Relaxed point defects in AlLiO2 (R-3m)

Each is one defect in a periodic cell, named by the atoms that it adds and removes. Nearby atoms may have rearranged, and its site needn't be the most stable one. Unless it was free, the lattice is the bulk crystal's, which may come from another functional.

One Al vacancy (Al35Li36O72, net moment 3 μB), relaxed in r2SCAN:
143
Lattice="-8.3666 -4.8305 0 -8.3666 4.8305 0 -12.5499 -0.8051 -14.3642" pbc="T T T"
Al -22.296 1.636 -14.36
Al -26.497 -0.802 -14.348
Al -19.53 1.616 -14.344
O -19.402 -4.772 -13.296
O -23.705 -2.417 -13.336
O -20.921 -2.415 -13.325
O -18.125 -2.418 -13.333
O -15.344 -2.412 -13.322
O -25.085 0.001 -13.329
O -22.309 -0.004 -13.332
O -19.517 -0.013 -13.328
O -16.736 0 -13.335
O -14.07 0.069 -13.311
O -20.91 2.282 -13.289
O -18.117 2.41 -13.312
Li -12.539 -0.813 -12.35
Li -22.28 -3.17 -11.879
Li -19.538 -3.19 -11.878
Li -16.75 -3.234 -11.889
Li -15.366 -0.858 -11.877
Li -26.482 -0.84 -11.869
Li -23.705 -0.8 -11.882
Li -20.914 -0.782 -11.89
Li -18.133 -0.806 -11.881
Li -22.34 1.611 -11.876
Li -19.493 1.617 -11.868
Li -16.72 1.601 -11.888
O -18.124 -4.024 -10.564
O -15.342 -4.03 -10.559
O -22.312 -1.604 -10.561
O -19.52 -1.605 -10.559
O -16.739 -1.612 -10.559
O -13.962 -1.62 -10.572
O -11.139 -1.62 -10.57
O -20.916 0.802 -10.563
O -18.124 0.801 -10.558
O -15.342 0.806 -10.567
O -12.549 0.825 -10.573
O -16.728 3.218 -10.559
Al -12.551 -2.406 -9.571
Al -13.937 -0.004 -9.576
Al -11.163 -0.004 -9.574
Al -16.734 -4.832 -9.536
Al -20.915 -2.415 -9.538
Al -18.129 -2.416 -9.536
Al -15.339 -2.415 -9.537
Al -22.311 0.002 -9.537
Al -19.521 0.002 -9.534
Al -16.731 -0.001 -9.536
Al -18.128 2.415 -9.536
Al -15.337 2.414 -9.537
O -16.733 -3.221 -8.522
O -13.943 -3.219 -8.528
O -20.916 -0.805 -8.522
O -18.127 -0.805 -8.518
O -15.337 -0.803 -8.528
O -12.551 -0.804 -8.547
O -9.763 -0.804 -8.528
O -19.525 1.611 -8.526
O -16.732 1.609 -8.521
O -13.944 1.608 -8.53
O -11.155 1.608 -8.529
O -15.338 4.024 -8.521
Li -15.339 -4.025 -7.181
Li -12.551 -4.015 -7.19
Li -19.514 -1.605 -7.174
Li -16.733 -1.607 -7.167
Li -13.95 -1.603 -7.188
Li -11.159 -1.608 -7.196
Li -18.125 0.803 -7.168
Li -15.333 0.798 -7.177
Li -12.55 0.802 -7.197
Li -9.769 0.8 -7.19
Li -16.733 3.21 -7.175
Li -13.944 3.22 -7.183
O -13.945 -4.83 -5.844
O -18.128 -2.413 -5.835
O -15.339 -2.413 -5.834
O -12.551 -2.414 -5.843
O -9.758 -2.416 -5.838
O -19.52 -0.001 -5.836
O -16.732 -0.001 -5.817
O -13.946 -0.002 -5.836
O -11.156 0 -5.846
O -8.367 0 -5.842
O -15.34 2.414 -5.836
O -12.55 2.416 -5.843
Al -13.946 -3.219 -4.827
Al -11.156 -3.22 -4.828
Al -18.12 -0.801 -4.79
Al -15.346 -0.801 -4.788
Al -12.552 -0.804 -4.829
Al -9.762 -0.807 -4.83
Al -6.972 -0.807 -4.827
Al -16.732 1.601 -4.793
Al -13.944 1.61 -4.827
Al -11.155 1.611 -4.829
Al -8.368 1.61 -4.826
Al -12.549 4.027 -4.829
O -12.555 -4.023 -3.806
O -16.734 -1.63 -3.791
O -13.941 -1.611 -3.797
O -11.159 -1.606 -3.807
O -8.367 -1.607 -3.801
O -18.144 0.815 -3.795
O -15.321 0.815 -3.793
O -12.544 0.807 -3.805
O -9.763 0.8 -3.805
O -6.971 0.799 -3.803
O -13.941 3.224 -3.805
O -11.159 3.219 -3.8
Li -12.563 -2.406 -2.476
Li -9.791 -2.422 -2.497
Li -6.943 -2.416 -2.489
Li -11.15 0.001 -2.483
Li -8.369 -0.023 -2.474
Li -5.578 -0.005 -2.482
Li -2.801 0.035 -2.495
Li -13.917 0.052 -2.487
Li -12.533 2.429 -2.475
Li -9.745 2.385 -2.486
Li -7.003 2.365 -2.485
Li -16.744 0.008 -2.014
O -11.166 -3.215 -1.052
O -8.373 -3.088 -1.075
O -15.213 -0.874 -1.053
O -9.882 3.966 -1.068
O -12.547 -0.805 -1.029
O -9.766 -0.792 -1.036
O -6.974 -0.801 -1.032
O -4.199 -0.806 -1.035
O -13.939 1.607 -1.042
O -11.158 1.612 -1.031
O -8.363 1.61 -1.039
O -5.578 1.612 -1.028
Al -9.753 -2.421 -0.02
Al -6.988 -2.441 -0.004
Al -4.183 -2.415 0
Al -11.149 0.007 0
Al -8.367 0 0
Al -5.584 -0.007 0
Al -2.786 -0.003 -0.016
Al -4.183 2.415 0
